Relaxed structures: Pa-3 ZnSe2(100) on P63/mmc BN(0001)

2 cells of ZnSe2(100) on 15 of BN(0001), with [01-1] along [7-5-20]; the film is strained by +3.5% and −0.4% in the plane and −1.2% along its normal. The learned potential PET-MAD placed the film on the substrate, for up to three pairs of terminations. DFT then relaxed up to 6 Å on each side of the interface, with the rest of the substrate held and the rest of the film rigid, and the same atoms of each slab alone.

The interface (90 B, 90 N, 64 Se and 32 Zn atoms), relaxed in r2SCAN+rVV10:
276
Lattice="-2.5023 8.6682 0 -8.758 -2.1671 0 0 0 57.6" pbc="T T F"
N -7.49 -1.444 7.256
B -8.741 -0.722 7.256
B -6.239 -0.722 7.256
B -3.737 -0.722 7.256
N -8.741 0.723 7.256
N -6.239 0.723 7.256
N -3.737 0.723 7.256
N -1.235 0.723 7.256
B -7.49 1.445 7.256
B -4.988 1.445 7.256
B -2.486 1.445 7.256
N -9.993 2.89 7.256
N -7.49 2.89 7.256
N -4.988 2.89 7.256
N -2.486 2.89 7.256
B -8.741 3.612 7.256
B -6.239 3.612 7.256
B -3.737 3.612 7.256
B -1.234 3.612 7.256
N -8.741 5.057 7.256
N -6.239 5.057 7.256
N -3.737 5.057 7.256
B -9.992 5.779 7.256
B -7.49 5.779 7.256
B -4.988 5.779 7.256
B -2.486 5.779 7.256
N -7.49 7.224 7.256
N -4.988 7.224 7.256
N -2.486 7.224 7.256
B -3.737 7.946 7.256
B -7.516 -1.454 10.579
N -8.768 -0.732 10.579
N -6.265 -0.732 10.579
N -3.763 -0.732 10.579
B -8.768 0.713 10.579
B -6.265 0.713 10.579
B -3.763 0.713 10.579
B -1.261 0.713 10.579
N -7.517 1.436 10.579
N -5.014 1.436 10.579
N -2.512 1.436 10.579
B -10.019 2.88 10.579
B -7.516 2.88 10.579
B -5.014 2.88 10.579
B -2.512 2.88 10.579
N -8.768 3.603 10.579
N -6.265 3.603 10.579
N -3.763 3.603 10.579
N -1.261 3.603 10.579
B -8.768 5.047 10.579
B -6.265 5.047 10.579
B -3.763 5.047 10.579
N -10.019 5.77 10.579
N -7.517 5.77 10.579
N -5.014 5.77 10.579
N -2.512 5.77 10.579
B -7.516 7.214 10.579
B -5.014 7.214 10.579
B -2.512 7.214 10.579
N -3.763 7.937 10.579
N -7.507 -1.445 13.948
B -8.758 -0.722 13.948
B -6.256 -0.722 13.948
B -3.753 -0.722 13.948
N -8.758 0.722 13.948
N -6.256 0.722 13.948
N -3.753 0.722 13.948
N -1.251 0.722 13.948
B -7.507 1.445 13.948
B -5.005 1.445 13.948
B -2.502 1.445 13.948
N -10.009 2.889 13.948
N -7.507 2.889 13.948
N -5.005 2.889 13.948
N -2.502 2.889 13.948
B -8.758 3.612 13.948
B -6.256 3.612 13.948
B -3.753 3.612 13.948
B -1.251 3.612 13.948
N -8.758 5.056 13.948
N -6.256 5.056 13.948
N -3.753 5.056 13.948
B -10.009 5.779 13.948
B -7.507 5.779 13.948
B -5.005 5.779 13.948
B -2.502 5.779 13.948
N -7.507 7.223 13.948
N -5.005 7.223 13.948
N -2.502 7.223 13.948
B -3.753 7.946 13.948
B -7.507 -1.445 17.183
N -8.758 -0.722 17.183
N -6.256 -0.722 17.183
N -3.753 -0.722 17.183
B -8.758 0.722 17.183
B -6.256 0.722 17.183
B -3.753 0.722 17.183
B -1.251 0.722 17.183
N -7.507 1.445 17.183
N -5.005 1.445 17.183
N -2.502 1.445 17.183
B -10.009 2.889 17.183
B -7.507 2.889 17.183
B -5.005 2.889 17.183
B -2.502 2.889 17.183
N -8.758 3.612 17.183
N -6.256 3.612 17.183
N -3.753 3.612 17.183
N -1.251 3.612 17.183
B -8.758 5.056 17.183
B -6.256 5.056 17.183
B -3.753 5.056 17.183
N -10.009 5.779 17.183
N -7.507 5.779 17.183
N -5.005 5.779 17.183
N -2.502 5.779 17.183
B -7.507 7.223 17.183
B -5.005 7.223 17.183
B -2.502 7.223 17.183
N -3.753 7.946 17.183
N -7.491 -1.445 20.528
B -8.742 -0.722 20.527
B -6.24 -0.722 20.529
B -3.738 -0.722 20.529
N -8.742 0.723 20.528
N -6.24 0.723 20.53
N -3.738 0.723 20.529
N -1.235 0.723 20.527
B -7.491 1.445 20.528
B -4.989 1.445 20.529
B -2.486 1.445 20.527
N -9.993 2.889 20.526
N -7.491 2.89 20.529
N -4.989 2.89 20.529
N -2.487 2.89 20.526
B -8.742 3.612 20.527
B -6.24 3.612 20.53
B -3.738 3.612 20.527
B -1.235 3.612 20.526
N -8.742 5.057 20.529
N -6.24 5.057 20.53
N -3.738 5.057 20.528
B -9.994 5.779 20.527
B -7.491 5.78 20.529
B -4.989 5.779 20.529
B -2.486 5.779 20.527
N -7.491 7.224 20.529
N -4.989 7.224 20.53
N -2.487 7.224 20.528
B -3.738 7.946 20.528
N -8.738 -0.723 23.847
N -6.237 -0.723 23.833
B -8.738 0.722 23.838
B -3.733 0.723 23.848
B -1.232 0.722 23.843
N -2.483 1.446 23.821
B -9.99 2.889 23.824
B -7.486 2.889 23.847
B -2.482 2.89 23.829
N -8.739 3.611 23.833
N -6.235 3.611 23.845
N -1.23 3.611 23.82
N -2.483 5.779 23.825
B -2.483 7.223 23.849
B -7.487 -1.445 23.852
N -3.733 -0.722 23.861
B -6.236 0.72 23.857
N -7.487 1.444 23.861
N -4.985 1.444 23.869
B -4.985 2.889 23.858
N -3.733 3.612 23.857
B -8.738 5.055 23.853
B -6.235 5.054 23.865
B -3.732 5.056 23.856
N -9.989 5.778 23.87
N -7.487 5.778 23.866
N -4.984 5.778 23.884
B -7.488 7.224 23.857
B -4.984 7.224 23.865
N -3.733 7.945 23.852
Se -5.029 -0.687 27.142
Se -1.778 1.03 27.14
Se -7.428 4.303 27.142
Se -1.912 4.717 27.142
Zn -9.121 0.855 28.13
Zn -4.023 1.526 28.124
Zn -9.679 4.783 28.124
Zn -5.997 6.271 28.128
Se -6.943 -1.308 28.433
Se -7.011 2.34 28.442
Se -3.818 4.093 28.439
Se -3.873 7.742 28.448
Se -4.176 0.636 30.414
Se -1.071 2.455 30.416
Se -9.81 3.888 30.412
Se -6.703 5.708 30.416
Zn -6.118 -1.097 30.925
Zn -1.605 -0.094 30.937
Zn -7.239 3.16 30.93
Zn -2.988 4.315 30.932
Se -7.889 0.749 31.692
Se -4.749 2.547 31.69
Se -10.377 5.799 31.69
Se -4.762 6.164 31.693
Se -5.096 -0.866 33.43
Se -1.919 0.905 33.43
Se -7.549 4.156 33.43
Se -1.968 4.552 33.43
Zn -8.85 0.513 34.107
Zn -4.472 1.596 34.107
Zn -10.102 4.847 34.107
Zn -5.722 5.931 34.107
Se -6.975 -1.36 34.79
Se -7.02 2.285 34.787
Se -3.847 4.057 34.79
Se -3.892 7.702 34.787
Se -4.207 0.659 36.532
Se -1.032 2.432 36.529
Se -9.837 3.909 36.532
Se -6.663 5.683 36.529
Zn -6.037 -1.11 37.213
Zn -1.655 -0.029 37.211
Zn -7.285 3.221 37.211
Zn -2.909 4.307 37.213
Se -7.911 0.76 37.888
Se -4.736 2.53 37.889
Se -10.366 5.781 37.889
Se -4.783 6.178 37.888
Se -5.096 -0.866 39.636
Se -1.919 0.905 39.636
Se -7.549 4.156 39.636
Se -1.968 4.552 39.636
Zn -8.85 0.513 40.313
Zn -4.472 1.596 40.313
Zn -10.102 4.847 40.313
Zn -5.722 5.931 40.313
Se -6.975 -1.36 40.996
Se -7.02 2.285 40.993
Se -3.847 4.057 40.996
Se -3.892 7.702 40.993
Se -4.207 0.659 42.738
Se -1.032 2.432 42.735
Se -9.837 3.909 42.738
Se -6.663 5.683 42.735
Zn -6.037 -1.11 43.419
Zn -1.655 -0.029 43.417
Zn -7.285 3.221 43.417
Zn -2.909 4.307 43.419
Se -7.911 0.76 44.094
Se -4.736 2.53 44.096
Se -10.366 5.781 44.096
Se -4.783 6.178 44.094
Se -5.075 -0.881 45.818
Se -1.929 0.919 45.82
Se -7.559 4.17 45.82
Se -1.947 4.537 45.818
Zn -8.928 0.521 46.591
Zn -4.419 1.527 46.586
Zn -10.049 4.777 46.586
Zn -5.8 5.939 46.591
Se -7.006 -1.363 47.091
Se -7.011 2.255 47.092
Se -3.879 4.055 47.091
Se -3.883 7.672 47.092
Se -4.193 0.713 49.069
Se -1.002 2.472 49.069
Se -9.823 3.963 49.069
Se -6.632 5.722 49.069
Zn -6.286 -0.793 49.379
Zn -1.248 -0.098 49.383
Zn -6.878 3.153 49.383
Zn -3.159 4.624 49.379
Se -7.844 0.912 50.359
Se -4.621 2.673 50.365
Se -10.251 5.923 50.365
Se -4.716 6.33 50.359

The strained slab of Pa-3 ZnSe2(100) alone (64 Se and 32 Zn atoms), relaxed in r2SCAN+rVV10:
96
Lattice="-2.5023 8.6682 0 -8.758 -2.1671 0 0 0 38.4" pbc="T T F"
Se -5.043 -0.683 7.568
Se -1.781 1.045 7.567
Se -7.412 4.295 7.57
Se -1.915 4.733 7.567
Zn -9.143 0.874 8.578
Zn -4.012 1.524 8.576
Zn -9.645 4.775 8.577
Zn -6.015 6.292 8.578
Se -6.936 -1.317 8.884
Se -7.015 2.339 8.887
Se -3.808 4.101 8.884
Se -3.888 7.759 8.886
Se -4.174 0.64 10.861
Se -1.073 2.462 10.862
Se -9.804 3.891 10.862
Se -6.704 5.713 10.863
Zn -6.114 -1.097 11.37
Zn -1.608 -0.088 11.372
Zn -7.238 3.163 11.372
Zn -2.986 4.32 11.37
Se -7.886 0.753 12.132
Se -4.749 2.555 12.129
Se -10.379 5.806 12.129
Se -4.759 6.17 12.132
Se -5.095 -0.855 13.868
Se -1.918 0.915 13.868
Se -7.548 4.166 13.868
Se -1.967 4.562 13.868
Zn -8.849 0.524 14.545
Zn -4.471 1.607 14.545
Zn -10.101 4.857 14.545
Zn -5.721 5.941 14.545
Se -6.974 -1.35 15.228
Se -7.019 2.295 15.225
Se -3.846 4.068 15.228
Se -3.891 7.713 15.225
Se -4.205 0.669 16.97
Se -1.031 2.443 16.967
Se -9.835 3.919 16.97
Se -6.661 5.693 16.967
Zn -1.654 -0.019 17.649
Zn -7.284 3.232 17.649
Zn -6.035 -1.1 17.651
Zn -2.908 4.318 17.651
Se -7.909 0.77 18.326
Se -4.735 2.541 18.327
Se -10.365 5.791 18.327
Se -4.781 6.188 18.326
Se -5.095 -0.855 20.074
Se -1.918 0.915 20.074
Se -7.548 4.166 20.074
Se -1.967 4.562 20.074
Zn -8.849 0.524 20.751
Zn -4.471 1.607 20.751
Zn -10.101 4.857 20.751
Zn -5.721 5.941 20.751
Se -6.974 -1.35 21.434
Se -7.019 2.295 21.431
Se -3.846 4.068 21.434
Se -3.891 7.713 21.431
Se -4.205 0.669 23.176
Se -1.031 2.443 23.173
Se -9.835 3.919 23.176
Se -6.661 5.693 23.173
Zn -6.035 -1.1 23.857
Zn -1.654 -0.019 23.855
Zn -7.284 3.232 23.855
Zn -2.908 4.318 23.857
Se -7.909 0.77 24.532
Se -4.735 2.541 24.533
Se -10.365 5.791 24.533
Se -4.781 6.188 24.532
Se -5.074 -0.871 26.256
Se -1.928 0.93 26.258
Se -7.558 4.18 26.258
Se -1.946 4.547 26.256
Zn -8.926 0.531 27.029
Zn -4.418 1.537 27.024
Zn -10.048 4.787 27.024
Zn -5.798 5.949 27.029
Se -7.005 -1.352 27.529
Se -7.009 2.265 27.53
Se -3.877 4.065 27.529
Se -3.881 7.683 27.53
Se -4.192 0.723 29.507
Se -1 2.482 29.507
Se -9.822 3.974 29.507
Se -6.63 5.733 29.507
Zn -6.285 -0.783 29.817
Zn -1.246 -0.087 29.821
Zn -6.877 3.163 29.821
Zn -3.157 4.635 29.817
Se -7.843 0.923 30.797
Se -4.619 2.683 30.803
Se -10.249 5.934 30.803
Se -4.715 6.34 30.797
